Relaxed structures from a DFT study of these cases:
- tetrakis(tert-butoxo)hafnium adsorbed on a full inhibitor layer of trimethoxy(propyl)silane (bound by Si(nPr)(OMe)3 + H* → SiC5H13O2* + CH4O; 2.8 per nm²) on amorphous SiO2 with 4.1 OH per nm²
- the reaction O-H* + Hf(OtBu)4 → O-Hf(OtBu)3* + tBuOH (Hf(OtBu)4 = tetrakis(tert-butoxo)hafnium) at a full inhibitor layer of trimethoxy(propyl)silane (bound by Si(nPr)(OMe)3 + H* → SiC5H13O2* + CH4O; 2.8 per nm²) on amorphous SiO2 with 4.1 OH per nm²
- the reaction O-[C5H13O2Si]* + Hf(OtBu)4 → O-Hf(OtBu)3* + [C5H13O2Si]OtBu (Hf(OtBu)4 = tetrakis(tert-butoxo)hafnium) at a full inhibitor layer of trimethoxy(propyl)silane (bound by Si(nPr)(OMe)3 + H* → SiC5H13O2* + CH4O; 2.8 per nm²) on amorphous SiO2 with 4.1 OH per nm²
- tetrakis(tert-butoxo)hafnium adsorbed on a full inhibitor layer of trimethoxy(propyl)silane (bound by Si(nPr)(OMe)3 + H* → SiC5H13O2* + CH4O; 2.8 per nm²), less one molecule per cell, on amorphous SiO2 with 4.1 OH per nm²
- the reaction O-H* + Hf(OtBu)4 → O-Hf(OtBu)3* + tBuOH (Hf(OtBu)4 = tetrakis(tert-butoxo)hafnium) at a full inhibitor layer of trimethoxy(propyl)silane (bound by Si(nPr)(OMe)3 + H* → SiC5H13O2* + CH4O; 2.8 per nm²), less one molecule per cell, on amorphous SiO2 with 4.1 OH per nm²
- the reaction O-[C5H13O2Si]* + Hf(OtBu)4 → O-Hf(OtBu)3* + [C5H13O2Si]OtBu (Hf(OtBu)4 = tetrakis(tert-butoxo)hafnium) at a full inhibitor layer of trimethoxy(propyl)silane (bound by Si(nPr)(OMe)3 + H* → SiC5H13O2* + CH4O; 2.8 per nm²), less one molecule per cell, on amorphous SiO2 with 4.1 OH per nm²

They can include metastable forms and reference structures, such as a clean host or a free molecule. Learned potentials proposed many of the starting structures, and made any amorphous part.

A slab (C36H96HfO72Si33), relaxed in r2SCAN+rVV10 with the first 34 atoms held:
238
Lattice="12.0481 0 0 -0.1842 12.0409 0 0 0 35" pbc="T T F"
H 6.495 8.504 6
H 1.397 2.37 6.221
H 5.891 4.253 6.189
H 11.44 11.547 6.236
O 0.269 11.591 6.618
O 0.771 2.226 6.933
O 8.161 3.645 7.092
H 10.633 4.226 7.212
Si 6.606 3.958 7.436
Si 6.571 8.685 7.449
Si 0.771 0.764 7.654
O 7.192 10.182 7.743
H 2.94 4.14 7.884
Si 9.444 3.98 8.027
O 5.941 2.668 8.148
O 7.549 7.546 8.092
O 5.076 8.57 8.086
O 2.237 0.405 8.21
O 6.488 5.182 8.481
O 9.145 0.083 8.704
O 11.695 0.874 8.784
O 9.067 5.368 8.81
O 3.884 10.753 8.875
O 9.703 2.679 8.951
Si 7.654 6.183 8.968
Si 7.948 10.878 9.001
Si 3.326 0.06 9.346
Si 10.2 1.178 9.301
Si 4.285 9.267 9.312
O 8.806 9.659 9.647
O 2.968 8.441 9.835
O 6.863 11.426 10.101
O 5.329 9.28 10.562
O 2.308 11.819 10.685
Si 3.014 4.302 9.327
O 3.042 5.897 9.461
O 4.471 1.159 9.66
Si 5.358 2.512 9.659
O 4.371 3.735 9.993
O 1.789 3.621 10.145
O 7.303 6.467 10.514
Si 2.861 7.022 10.572
O 6.535 2.621 10.772
O 10.348 1.104 10.905
Si 9.187 9.473 11.22
O 1.413 6.78 11.266
O 10.657 10.041 11.499
O 11.731 3.288 11.566
O 4.129 7.041 11.597
O 9.036 3.176 11.734
Si 1.298 3.33 11.662
O 9.014 7.958 11.736
Si 7.107 11.483 11.718
Si 10.447 2.374 11.921
Si 4.989 8.399 11.92
Si 7.602 2.449 11.975
Si 7.68 7.058 11.964
Si 1.976 0.307 12.114
O 7.931 0.869 12.064
O 8.161 10.345 12.102
O 1.967 1.939 12.202
O 0.288 11.857 12.338
O 6.415 7.939 12.527
O 1.726 4.58 12.643
Si 1.183 6.121 12.734
Si 11.383 10.652 12.805
O 5.891 11.278 12.775
O 4.011 9.272 12.871
O 7.999 5.886 13.005
O 2.71 11.622 13.233
O 11.723 6.111 13.329
O 0.219 9.397 13.325
O 10.711 1.849 13.417
O 7.062 2.839 13.45
O 1.929 7.206 13.707
Si 3.334 10.298 13.925
O 10.343 11.301 13.882
Si 1.116 8.5 14.324
Si 5.893 11.367 14.418
Si 10.239 0.752 14.503
O 9.265 4.151 14.532
H 5.302 4.838 14.465
Si 8.563 5.62 14.505
H 4.449 3.282 14.567
Si 7.324 1.976 14.82
O 9.704 6.748 14.846
H 4.469 7.634 14.786
O 6.143 0.862 14.862
O 8.695 1.1 14.852
H 3.563 4.789 14.858
Si 11.289 6.494 14.869
O 2.269 9.495 14.853
O 4.465 10.812 14.938
C 4.522 4.287 14.995
H 1.433 2.337 15.077
H 10.052 4.057 15.08
O 7.009 10.454 15.144
H 2.527 0.96 15.375
O 0.067 7.821 15.361
H 9.599 9.244 15.395
O 7.386 5.703 15.591
H 6.998 6.597 15.739
C 2.079 1.854 15.819
O 11.681 5.255 15.84
C 4.797 7.647 15.826
O 11.075 0.95 15.858
O 6.177 8.005 15.898
H 2.878 2.543 16.092
O 7.121 2.889 16.115
H 4.686 6.646 16.239
O 4.799 4.246 16.391
H 4.174 8.346 16.387
Si 6.82 9.428 16.422
C 9.54 9.441 16.464
H 9.704 10.505 16.634
O 0.313 11.032 16.655
H 2.2 6.676 16.872
Si 0.075 0.532 17.037
O 1.355 1.54 17
H 10.315 8.87 16.972
O 8.28 9.038 16.995
Si 5.953 3.38 17.158
H 4.837 1.198 17.268
H 9.418 2.715 17.266
H 0.887 9.19 17.331
H 1.88 4.15 17.403
H 9.109 4.458 17.365
H 4.754 10.331 17.42
H 2.158 10.43 17.4
Si 11.777 5.143 17.488
C 1.09 10.239 17.544
H 8.938 0.122 17.639
H 3.42 5.89 17.845
C 5.762 10.107 17.783
C 9.6 3.613 17.856
C 2.376 6.213 17.851
C 5.214 1.911 18.012
O 11.007 3.806 17.992
C 1.487 4.974 18.01
H 7.59 6.069 18.038
O 10.979 6.489 17.97
H 5.826 6.186 18.147
H 6.179 11.071 18.094
H 3.284 2.775 18.439
O 6.596 4.272 18.352
C 6.706 5.671 18.54
H 6.019 1.39 18.55
H 0.836 10.433 18.592
C 8.992 0.078 18.732
H 5.168 8.238 18.687
C 11.485 0.654 18.768
H 9.157 3.488 18.846
H 2.768 8.144 18.772
H 11.192 1.693 18.939
H 10.425 10.71 18.919
C 4.098 2.297 18.989
H 1.524 4.61 19.043
C 2.174 7.245 18.954
H 1.127 7.548 19.031
C 5.695 9.151 18.982
H 3.141 0.359 19.074
H 8.701 1.061 19.109
H 8.068 11.392 19.074
H 9.731 7.534 19.202
C 10.196 11.737 19.226
C 10.388 6.664 19.251
H 6.705 8.835 19.262
H 0.331 0.514 19.39
H 9.787 5.795 19.541
H 6.785 5.863 19.613
H 4.477 3.046 19.692
C 3.542 1.109 19.761
H 2.479 6.839 19.922
H 3.987 10.088 19.938
H 11.146 6.836 20.02
C 5 9.763 20.19
H 7.304 3.073 20.259
H 10.177 11.719 20.321
H 4.32 0.63 20.361
H 2.735 1.41 20.434
H 11.406 3.706 20.501
H 8.697 9.151 20.496
H 5.547 10.64 20.546
H 0.645 2.576 20.93
H 11.139 8.973 20.963
H 4.93 9.051 21.016
H 6.744 1.708 21.24
C 7.41 2.575 21.224
H 5.569 4.604 21.221
H 0.822 5.665 21.24
H 8.439 2.223 21.335
C 11.83 3.119 21.319
C 8.51 9.425 21.537
H 11.082 2.39 21.643
H 8.511 10.515 21.607
H 2.126 4.543 21.669
H 7.521 9.059 21.819
C 1.225 5.04 22.038
C 10.972 9.233 22.009
H 11.109 10.311 22.12
H 4.915 3.293 22.219
C 5.657 4.095 22.183
O 7.977 4.632 22.298
C 7.068 3.541 22.353
O 9.472 7.402 22.351
C 9.57 8.815 22.448
C 0.177 4.023 22.479
H 11.721 8.723 22.619
O 11.076 4.731 22.903
H 1.5 5.686 22.874
H 5.437 4.811 22.978
Hf 9.404 5.634 23.142
H 1.565 2.611 23.362
C 7.209 2.85 23.707
C 0.692 3.197 23.654
H 6.523 2.004 23.789
H 8.23 2.476 23.833
C 9.326 9.228 23.896
H 11.961 2.514 23.999
H 9.368 10.314 24.006
H 8.346 8.882 24.229
H 6.993 3.553 24.514
H 0.972 3.85 24.483
H 10.083 8.784 24.546
O 9.094 5.762 25.032
H 10.813 4.059 26.108
H 11.492 5.692 26.155
C 9.348 5.615 26.42
H 8.38 3.688 26.539
C 10.745 5.031 26.6
H 10.013 7.657 26.663
H 7.297 5.064 26.807
H 8.271 7.43 26.876
C 8.298 4.674 26.999
C 9.251 6.991 27.07
H 10.983 4.903 27.658
H 8.428 4.565 28.078
H 9.395 6.92 28.15

A slab (C36H96HfO72Si33), relaxed in r2SCAN+rVV10 with the first 34 atoms held:
238
Lattice="12.0481 0 0 -0.1842 12.0409 0 0 0 35" pbc="T T F"
H 6.495 8.504 6
H 1.397 2.37 6.221
H 5.891 4.253 6.189
H 11.44 11.547 6.236
O 0.269 11.591 6.618
O 0.771 2.226 6.933
O 8.161 3.645 7.092
H 10.633 4.226 7.212
Si 6.606 3.958 7.436
Si 6.571 8.685 7.449
Si 0.771 0.764 7.654
O 7.192 10.182 7.743
H 2.94 4.14 7.884
Si 9.444 3.98 8.027
O 5.941 2.668 8.148
O 7.549 7.546 8.092
O 5.076 8.57 8.086
O 2.237 0.405 8.21
O 6.488 5.182 8.481
O 9.145 0.083 8.704
O 11.695 0.874 8.784
O 9.067 5.368 8.81
O 3.884 10.753 8.875
O 9.703 2.679 8.951
Si 7.654 6.183 8.968
Si 7.948 10.878 9.001
Si 3.326 0.06 9.346
Si 10.2 1.178 9.301
Si 4.285 9.267 9.312
O 8.806 9.659 9.647
O 2.968 8.441 9.835
O 6.863 11.426 10.101
O 5.329 9.28 10.562
O 2.308 11.819 10.685
Si 3.013 4.305 9.326
O 3.032 5.899 9.467
O 4.47 1.161 9.66
Si 5.357 2.514 9.658
O 4.37 3.737 9.992
O 1.785 3.619 10.136
O 7.32 6.462 10.52
Si 2.852 7.025 10.579
O 6.538 2.625 10.766
O 10.352 1.104 10.907
Si 9.189 9.483 11.221
O 1.402 6.779 11.274
O 10.652 10.072 11.497
O 11.736 3.29 11.569
O 4.124 7.043 11.601
O 9.036 3.185 11.745
Si 1.307 3.335 11.658
O 9.025 7.968 11.735
Si 7.107 11.488 11.716
Si 10.447 2.377 11.91
Si 4.989 8.398 11.92
Si 7.598 2.45 11.976
Si 7.693 7.065 11.97
Si 1.986 0.315 12.114
O 7.943 0.873 12.051
O 8.156 10.348 12.103
O 1.981 1.948 12.195
O 0.292 11.881 12.344
O 6.418 7.939 12.522
O 1.74 4.583 12.635
Si 1.185 6.12 12.748
Si 11.38 10.679 12.805
O 5.881 11.296 12.761
O 4.013 9.277 12.867
O 8.028 5.913 13.028
O 2.723 11.635 13.232
O 0.205 9.419 13.327
O 10.686 1.908 13.434
O 7.04 2.829 13.443
O 11.742 6.061 13.387
O 1.923 7.227 13.699
Si 3.339 10.305 13.922
O 10.338 11.347 13.869
H 10.059 3.918 14.337
Si 1.109 8.52 14.321
H 5.352 4.824 14.444
Si 5.896 11.363 14.405
Si 10.222 0.785 14.513
H 4.427 3.306 14.495
Si 8.568 5.628 14.54
O 9.184 4.13 14.67
O 8.676 1.113 14.85
Si 7.302 1.983 14.826
H 3.6 4.849 14.77
H 4.379 7.684 14.828
O 2.263 9.513 14.842
O 6.137 0.851 14.864
C 4.53 4.303 14.938
Si 11.32 6.485 14.931
O 9.734 6.727 14.873
O 4.475 10.801 14.938
H 1.238 2.39 15.003
O 7.025 10.432 15.088
H 2.554 1.216 15.284
O 0.072 7.847 15.365
H 9.737 9.333 15.378
O 7.383 5.71 15.613
C 1.975 2.031 15.731
H 6.972 6.596 15.743
O 11.05 0.987 15.868
O 11.761 5.293 15.925
C 4.741 7.682 15.856
O 6.131 7.999 15.882
H 2.653 2.847 15.976
O 7.069 2.889 16.119
O 4.748 4.234 16.342
H 4.61 6.681 16.266
H 4.157 8.395 16.442
Si 6.856 9.396 16.36
C 9.569 9.475 16.444
O 0.317 11.089 16.621
H 9.603 10.544 16.666
O 8.322 8.912 16.838
O 1.346 1.614 16.934
H 2.307 6.432 16.905
Si 0.086 0.586 17.018
H 10.356 8.965 16.996
Si 5.872 3.354 17.139
H 4.728 1.181 17.204
H 9.373 2.866 17.222
H 0.885 9.246 17.303
H 2.172 10.471 17.332
H 9.04 4.596 17.359
C 1.105 10.295 17.501
H 4.868 10.333 17.472
Si 11.745 5.216 17.575
H 8.974 0.204 17.778
H 1.729 4.021 17.774
C 5.909 10.15 17.76
C 9.5 3.741 17.857
C 2.414 6.081 17.94
H 5.807 6.149 17.867
C 5.12 1.873 17.959
H 3.425 5.673 18.01
O 11.009 6.63 17.955
H 6.33 11.142 17.957
O 10.891 3.943 18.105
C 1.402 4.966 18.221
H 3.207 2.751 18.419
O 6.467 4.243 18.359
H 7.501 6.034 18.365
H 5.923 1.332 18.479
C 6.496 5.642 18.545
H 0.874 10.505 18.549
H 2.97 8.056 18.673
C 11.557 0.719 18.772
H 8.989 3.578 18.808
C 9.074 0.126 18.865
H 11.245 1.755 18.937
C 2.266 7.25 18.903
H 1.257 7.668 18.866
H 5.492 8.327 18.851
H 10.522 10.764 18.945
H 3.061 0.307 18.992
C 4.016 2.25 18.954
H 9.57 7.594 19.032
C 5.967 9.298 19.034
C 10.442 6.961 19.213
H 8.169 11.427 19.22
H 8.796 1.098 19.281
H 1.346 4.778 19.3
H 7.011 9.078 19.283
C 10.305 11.785 19.282
H 0.428 0.607 19.36
H 6.202 5.86 19.574
C 3.445 1.05 19.697
H 4.408 2.975 19.676
H 10.127 6.071 19.768
H 11.163 7.516 19.825
H 2.445 6.931 19.933
H 4.234 10.175 19.996
C 5.287 9.98 20.212
H 4.209 0.566 20.309
H 2.623 1.345 20.354
H 10.565 3.681 20.397
H 1.875 9.42 20.435
H 5.76 10.943 20.424
H 10.344 11.75 20.377
H 0.889 3.102 20.778
H 9.139 9.103 20.785
H 7.897 6.889 20.937
H 0.293 10.072 20.895
H 5.334 9.374 21.118
C 1.339 9.979 21.202
H 1.772 10.98 21.271
H 10.014 2.333 21.405
C 10.31 3.385 21.414
H 7.848 9.911 21.69
H 0.463 1.745 21.829
C 0.667 2.819 21.808
H 9.461 3.983 21.757
C 8.779 9.349 21.786
C 7.555 7.159 21.937
H 6.581 7.645 21.852
H 3.381 8.417 22.203
C 11.514 3.605 22.323
O 11.845 4.987 22.302
H 9.521 9.989 22.267
H 1.547 3.02 22.423
O 0.83 7.967 22.376
H 7.436 6.244 22.522
C 1.424 9.246 22.536
C 8.571 8.078 22.606
O 9.801 7.385 22.674
C 2.877 9.035 22.948
H 3.408 9.986 23.03
Hf 11.56 6.738 23.086
H 11.671 10.157 23.306
C 0.665 10.021 23.611
H 10.933 2.14 23.819
C 11.185 3.201 23.758
H 1.106 11.008 23.773
H 2.923 8.521 23.911
C 8.133 8.425 24.026
H 7.18 8.958 24.022
H 10.332 3.778 24.125
H -0.008 3.394 24.41
H 8.884 9.057 24.506
H 8.02 7.513 24.616
H 0.681 9.475 24.556
O 11.733 6.653 24.988
H 1.032 4.767 26.259
H 1.915 6.3 26.322
H 10.572 4.75 26.412
C 11.818 6.514 26.392
H 9.682 6.271 26.597
C 1.054 5.757 26.716
H 0.679 8.454 26.675
H 10.955 8.467 26.717
C 10.595 5.739 26.873
C 11.845 7.908 27.012
H 1.179 5.639 27.794
H 10.611 5.616 27.957
H 11.874 7.847 28.102

A slab (C36H96HfO72Si33), relaxed in r2SCAN+rVV10 with the first 34 atoms held:
238
Lattice="12.0481 0 0 -0.1842 12.0409 0 0 0 35" pbc="T T F"
H 6.495 8.504 6
H 1.397 2.37 6.221
H 5.891 4.253 6.189
H 11.44 11.547 6.236
O 0.269 11.591 6.618
O 0.771 2.226 6.933
O 8.161 3.645 7.092
H 10.633 4.226 7.212
Si 6.606 3.958 7.436
Si 6.571 8.685 7.449
Si 0.771 0.764 7.654
O 7.192 10.182 7.743
H 2.94 4.14 7.884
Si 9.444 3.98 8.027
O 5.941 2.668 8.148
O 7.549 7.546 8.092
O 5.076 8.57 8.086
O 2.237 0.405 8.21
O 6.488 5.182 8.481
O 9.145 0.083 8.704
O 11.695 0.874 8.784
O 9.067 5.368 8.81
O 3.884 10.753 8.875
O 9.703 2.679 8.951
Si 7.654 6.183 8.968
Si 7.948 10.878 9.001
Si 3.326 0.06 9.346
Si 10.2 1.178 9.301
Si 4.285 9.267 9.312
O 8.806 9.659 9.647
O 2.968 8.441 9.835
O 6.863 11.426 10.101
O 5.329 9.28 10.562
O 2.308 11.819 10.685
Si 3.013 4.303 9.327
O 3.036 5.898 9.465
O 4.47 1.16 9.659
Si 5.357 2.513 9.658
O 4.371 3.737 9.991
O 1.789 3.619 10.144
O 7.305 6.466 10.515
Si 2.858 7.024 10.576
O 6.535 2.624 10.769
O 10.348 1.105 10.905
Si 9.188 9.474 11.22
O 1.411 6.782 11.273
O 10.658 10.042 11.498
O 11.732 3.29 11.566
O 4.128 7.043 11.599
O 9.037 3.178 11.73
Si 1.299 3.331 11.662
O 9.014 7.96 11.736
Si 7.108 11.485 11.717
Si 10.447 2.376 11.92
Si 4.988 8.4 11.921
Si 7.603 2.451 11.972
Si 7.68 7.059 11.965
Si 1.977 0.308 12.113
O 7.932 0.872 12.06
O 8.163 10.348 12.102
O 1.969 1.94 12.2
O 0.288 11.858 12.337
O 6.415 7.939 12.527
O 1.729 4.581 12.641
Si 1.184 6.121 12.741
Si 11.385 10.653 12.804
O 5.891 11.281 12.773
O 4.012 9.275 12.872
O 8.002 5.889 13.008
O 2.71 11.624 13.234
O 11.729 6.101 13.349
O 0.221 9.398 13.324
O 10.711 1.851 13.415
O 7.065 2.844 13.445
O 1.932 7.209 13.709
Si 3.335 10.301 13.926
O 10.344 11.303 13.881
Si 1.118 8.503 14.326
Si 5.893 11.373 14.416
Si 10.237 0.754 14.501
H 4.46 3.297 14.536
O 9.269 4.162 14.538
H 5.317 4.852 14.454
Si 8.566 5.63 14.51
O 8.692 1.1 14.845
Si 7.325 1.98 14.814
H 3.574 4.804 14.832
O 9.705 6.761 14.848
H 4.456 7.635 14.787
O 6.14 0.869 14.854
Si 11.289 6.499 14.885
O 2.269 9.499 14.854
O 4.466 10.816 14.938
H 1.415 2.388 15.048
C 4.531 4.299 14.973
H 10.036 4.061 15.114
O 7.012 10.464 15.143
H 2.491 0.99 15.32
O 0.069 7.83 15.364
H 9.63 9.286 15.402
O 7.389 5.715 15.596
H 6.994 6.608 15.735
C 2.063 1.888 15.777
C 4.791 7.653 15.825
O 11.067 0.955 15.859
O 11.666 5.271 15.875
O 6.171 8.012 15.884
H 2.877 2.562 16.045
O 7.125 2.896 16.109
H 4.683 6.655 16.245
O 4.795 4.246 16.371
H 4.172 8.356 16.386
Si 6.822 9.429 16.412
C 9.538 9.483 16.469
H 9.647 10.555 16.64
O 0.326 11.053 16.652
H 2.207 6.724 16.909
Si 0.084 0.553 17.026
O 1.35 1.576 16.965
H 10.327 8.949 16.997
O 8.285 9.02 16.969
Si 5.943 3.374 17.141
H 4.853 1.178 17.215
H 0.843 9.201 17.349
H 9.374 2.834 17.372
H 1.877 4.194 17.388
H 9.091 4.583 17.442
H 2.153 10.402 17.398
H 4.775 10.362 17.423
Si 11.78 5.208 17.527
C 1.08 10.246 17.548
H 8.948 0.24 17.689
C 5.777 10.106 17.783
C 9.568 3.739 17.949
H 3.43 5.918 17.862
C 2.387 6.244 17.879
C 5.204 1.892 17.971
C 1.496 5.004 18.02
H 7.473 6.104 18.02
O 11.038 6.596 17.973
O 10.977 3.915 18.091
H 6.216 11.052 18.115
H 5.714 6.142 18.227
O 6.574 4.261 18.346
H 3.244 2.705 18.365
H 6.006 1.38 18.521
C 6.635 5.658 18.56
H 5.15 8.225 18.639
H 0.836 10.461 18.595
C 9.015 0.153 18.778
C 11.511 0.696 18.762
H 2.786 8.158 18.831
H 11.215 1.737 18.918
C 4.063 2.252 18.928
H 9.116 3.636 18.938
H 10.433 10.759 18.906
H 3.163 0.286 19
H 1.544 4.617 19.044
C 2.192 7.257 19
H 9.454 7.427 18.965
C 5.685 9.125 18.96
H 1.146 7.56 19.086
H 8.088 11.461 19.102
H 8.739 1.124 19.198
C 10.347 6.841 19.19
H 6.688 8.791 19.241
C 10.225 11.784 19.236
H 0.361 0.569 19.38
H 4.41 3.011 19.636
H 6.765 5.831 19.631
C 3.53 1.049 19.693
H 10.044 5.91 19.682
H 10.978 7.405 19.883
H 3.979 10.061 19.919
H 2.499 6.833 19.96
C 4.984 9.716 20.175
H 4.312 0.593 20.305
H 10.231 11.748 20.33
H 2.702 1.326 20.352
H 7.086 3.15 20.361
H 8.848 9.254 20.421
H 11.468 3.474 20.468
H 5.537 10.576 20.561
H 5.259 4.756 21.04
H 4.894 8.983 20.981
H 0.419 5.707 21.062
H 0.808 2.623 21.155
H 6.445 1.869 21.405
C 7.105 2.74 21.373
C 11.879 3.053 21.387
H 11.175 9.165 21.385
C 8.447 9.485 21.409
H 7.448 9.053 21.488
H 8.364 10.571 21.504
H 8.122 2.414 21.606
H 11.22 2.251 21.728
H 1.85 4.92 21.752
C 5.267 4.322 22.042
C 0.839 5.272 21.971
H 4.531 3.514 22.075
O 7.568 4.892 22.304
O 9.359 7.496 22.345
C 6.661 3.801 22.377
C 10.771 9.421 22.366
C -0.049 4.13 22.457
C 9.34 8.905 22.499
H 10.807 10.507 22.48
O 10.705 4.65 22.707
H 0.9 6.055 22.73
H 4.973 5.093 22.757
Hf 9.151 5.713 23.067
H 11.406 8.969 23.131
H 1.489 3.133 23.619
C 6.69 3.239 23.797
C 0.487 3.546 23.76
H 5.995 2.403 23.907
C 8.774 9.241 23.876
H 7.695 2.883 24.037
H 7.763 8.837 23.973
H 8.731 10.321 24.029
H 11.877 2.75 24.113
H 6.422 4.017 24.515
H 0.536 4.321 24.528
H 9.395 8.799 24.659
O 8.945 5.815 24.966
H 10.114 3.765 26.136
H 11.285 5.997 26.168
H 8.366 3.677 26.418
C 9.157 5.686 26.359
H 10.358 7.481 26.458
C 9.282 4.203 26.692
C 10.444 6.424 26.719
H 7.044 5.784 26.786
H 7.861 7.355 26.795
C 7.96 6.305 27.073
H 9.461 4.055 27.76
H 10.655 6.349 27.788
H 8.073 6.238 28.158

A slab (C31H84HfO70Si32), relaxed in r2SCAN+rVV10 with the first 34 atoms held:
218
Lattice="12.0481 0 0 -0.1842 12.0409 0 0 0 32.5" pbc="T T F"
H 6.495 8.504 6
H 1.397 2.37 6.221
H 5.891 4.253 6.189
H 11.44 11.547 6.236
O 0.269 11.591 6.618
O 0.771 2.226 6.933
O 8.161 3.645 7.092
H 10.633 4.226 7.212
Si 6.606 3.958 7.436
Si 6.571 8.685 7.449
Si 0.771 0.764 7.654
O 7.192 10.182 7.744
H 2.94 4.14 7.884
Si 9.444 3.98 8.027
O 5.941 2.668 8.148
O 7.549 7.546 8.092
O 5.076 8.57 8.086
O 2.237 0.405 8.21
O 6.488 5.182 8.481
O 9.145 0.083 8.704
O 11.695 0.874 8.784
O 9.067 5.368 8.81
O 3.884 10.753 8.875
O 9.703 2.679 8.951
Si 7.654 6.183 8.968
Si 7.948 10.878 9.001
Si 3.326 0.06 9.347
Si 10.2 1.178 9.301
Si 4.285 9.267 9.312
O 8.806 9.659 9.647
O 2.968 8.441 9.835
O 6.863 11.426 10.101
O 5.329 9.28 10.562
O 2.308 11.819 10.685
Si 3.021 4.3 9.329
O 3.054 5.895 9.466
O 4.479 1.156 9.664
Si 5.369 2.51 9.665
O 4.377 3.729 9.998
O 1.788 3.617 10.136
O 7.319 6.456 10.525
Si 2.853 7.022 10.574
O 6.567 2.636 10.768
O 10.345 1.083 10.904
O 1.397 6.766 11.25
Si 9.193 9.479 11.216
O 10.67 10.035 11.471
O 11.751 3.243 11.592
O 4.118 7.052 11.605
Si 1.321 3.324 11.661
O 9.022 7.964 11.729
Si 7.106 11.483 11.72
O 9.08 3.153 11.86
Si 4.978 8.409 11.923
O 7.961 0.864 12.03
Si 10.494 2.301 11.959
Si 7.604 2.429 11.997
Si 7.676 7.088 11.966
Si 1.98 0.308 12.111
O 8.159 10.342 12.099
O 2 1.939 12.19
O 0.279 11.878 12.317
O 6.411 7.962 12.52
O 1.741 4.584 12.624
Si 1.188 6.123 12.732
Si 11.399 10.647 12.775
O 5.893 11.34 12.786
O 4.028 9.29 12.884
O 7.985 5.969 13.068
O 2.698 11.617 13.23
O 0.269 9.42 13.288
O 11.749 6.075 13.382
O 10.749 1.784 13.458
O 7.056 2.815 13.467
H 9.315 3.865 13.585
O 1.936 7.238 13.661
O 10.334 11.247 13.849
Si 3.345 10.314 13.935
Si 1.139 8.52 14.308
Si 5.898 11.401 14.436
Si 10.224 0.672 14.527
O 9.307 4.215 14.487
Si 8.612 5.676 14.534
H 1.253 1.239 14.702
O 8.681 1.052 14.797
H 4.763 4.807 14.85
O 6.15 0.878 14.947
Si 7.337 1.977 14.866
Si 11.348 6.491 14.927
O 9.76 6.766 14.911
O 2.296 9.493 14.863
O 4.462 10.856 14.941
H 1.976 2.812 15.045
H 5.127 7.515 15.009
H 2.253 4.828 15.081
O 7.015 10.445 15.091
O 0.088 7.869 15.349
C 1.85 1.8 15.426
H 2.83 1.322 15.514
H 9.616 9.221 15.48
O 7.498 5.665 15.705
H 4.178 3.42 15.777
C 4.259 4.509 15.773
H 2.97 6.241 15.795
O 11.001 0.726 15.922
C 2.886 5.155 15.909
O 11.805 5.365 15.973
H 7.272 3.862 16.109
H 7.261 6.536 16.093
C 5.213 7.811 16.057
O 7.249 2.894 16.171
H 4.536 8.643 16.255
O 6.571 8.15 16.358
H 4.909 4.776 16.61
C 9.742 9.373 16.552
Si 7.031 9.729 16.584
O 1.204 1.858 16.695
H 4.922 6.968 16.683
H 10.487 10.153 16.71
H 10.465 3.14 16.811
O 0.679 11.254 16.823
Si 0.133 0.674 17.049
H 10.099 8.449 17.008
C 2.228 4.822 17.248
O 8.524 9.759 17.175
H 2.341 10.113 17.167
H 2.29 3.747 17.441
H 9.681 4.632 17.39
H 4.914 10.7 17.366
Si 0.444 5.229 17.464
C 1.837 10.97 17.608
H 2.532 11.817 17.618
H 9.054 0.497 17.694
C 10.263 3.76 17.683
H 1.773 7.652 17.735
H 6.301 11.675 17.743
C 5.931 10.642 17.764
H 8.788 6.875 17.96
H 2.771 5.291 18.068
O 11.515 4.169 18.287
H 7.621 4.671 18.309
H 0.377 8.6 18.283
H 9.705 3.21 18.432
O 0.099 6.568 18.371
C 0.965 7.701 18.471
H 1.561 10.732 18.641
C 9.116 0.434 18.783
C 11.641 0.845 18.805
H 7.489 7.697 18.837
H 5.324 8.063 18.819
C 8.45 7.196 18.949
H 10.449 10.955 18.89
H 11.439 1.887 19.06
H 3.954 9.146 19.076
H 8.149 11.798 19.124
H 8.897 1.424 19.186
H 3.587 3.429 19.226
C 5.884 10.134 19.216
C 10.295 11.98 19.246
C 7.338 4.985 19.314
H 6.337 5.422 19.268
H 9.176 7.914 19.338
H 0.493 0.595 19.382
C 4.976 8.922 19.398
H 1.396 7.727 19.473
H 3.822 5.933 19.645
H 6.892 9.891 19.566
H 7.292 4.096 19.948
C 8.346 5.992 19.875
H 5.526 10.943 19.86
O 9.613 5.4 19.971
O 1.423 4.848 20.109
H 2.506 2.476 20.257
C 3.246 3.28 20.251
H 10.295 11.914 20.338
H 4.932 8.612 20.444
Hf 11.509 5.195 20.492
H 11.554 9.247 20.631
C 3.576 5.735 20.691
C 2.613 4.553 20.821
H 4.105 2.969 20.851
H 3.116 6.633 21.11
H 4.512 5.544 21.224
H 6.921 6.946 21.218
H 9.352 1.885 21.251
C 7.891 6.443 21.265
H 10.024 8.846 21.423
O 11.71 6.781 21.567
H 1.69 8.51 21.638
C 11.073 9.087 21.599
O 11.263 3.697 21.681
H 8.624 7.131 21.689
H 8.662 3.423 21.783
H 7.802 5.583 21.933
H 11.606 1.156 22.092
C 9.215 2.542 22.111
H 11.124 10.019 22.168
C 2.304 4.328 22.303
C 11.77 7.951 22.349
H 1.65 3.466 22.42
C 1.187 8.318 22.588
C 10.573 2.96 22.666
H 1.791 5.2 22.717
H 8.627 2.011 22.862
H 3.222 4.161 22.871
C 11.404 1.722 23.004
H 1.706 7.503 23.094
H 1.266 9.216 23.204
H 0.309 2.009 23.449
H 10.037 7.399 23.516
H 9.807 4.726 23.641
H 10.874 1.076 23.708
C 11.077 7.683 23.682
C 10.399 3.845 23.897
H 11.576 6.865 24.204
H 11.375 4.179 24.254
H 11.098 8.57 24.32
H 9.897 3.307 24.704
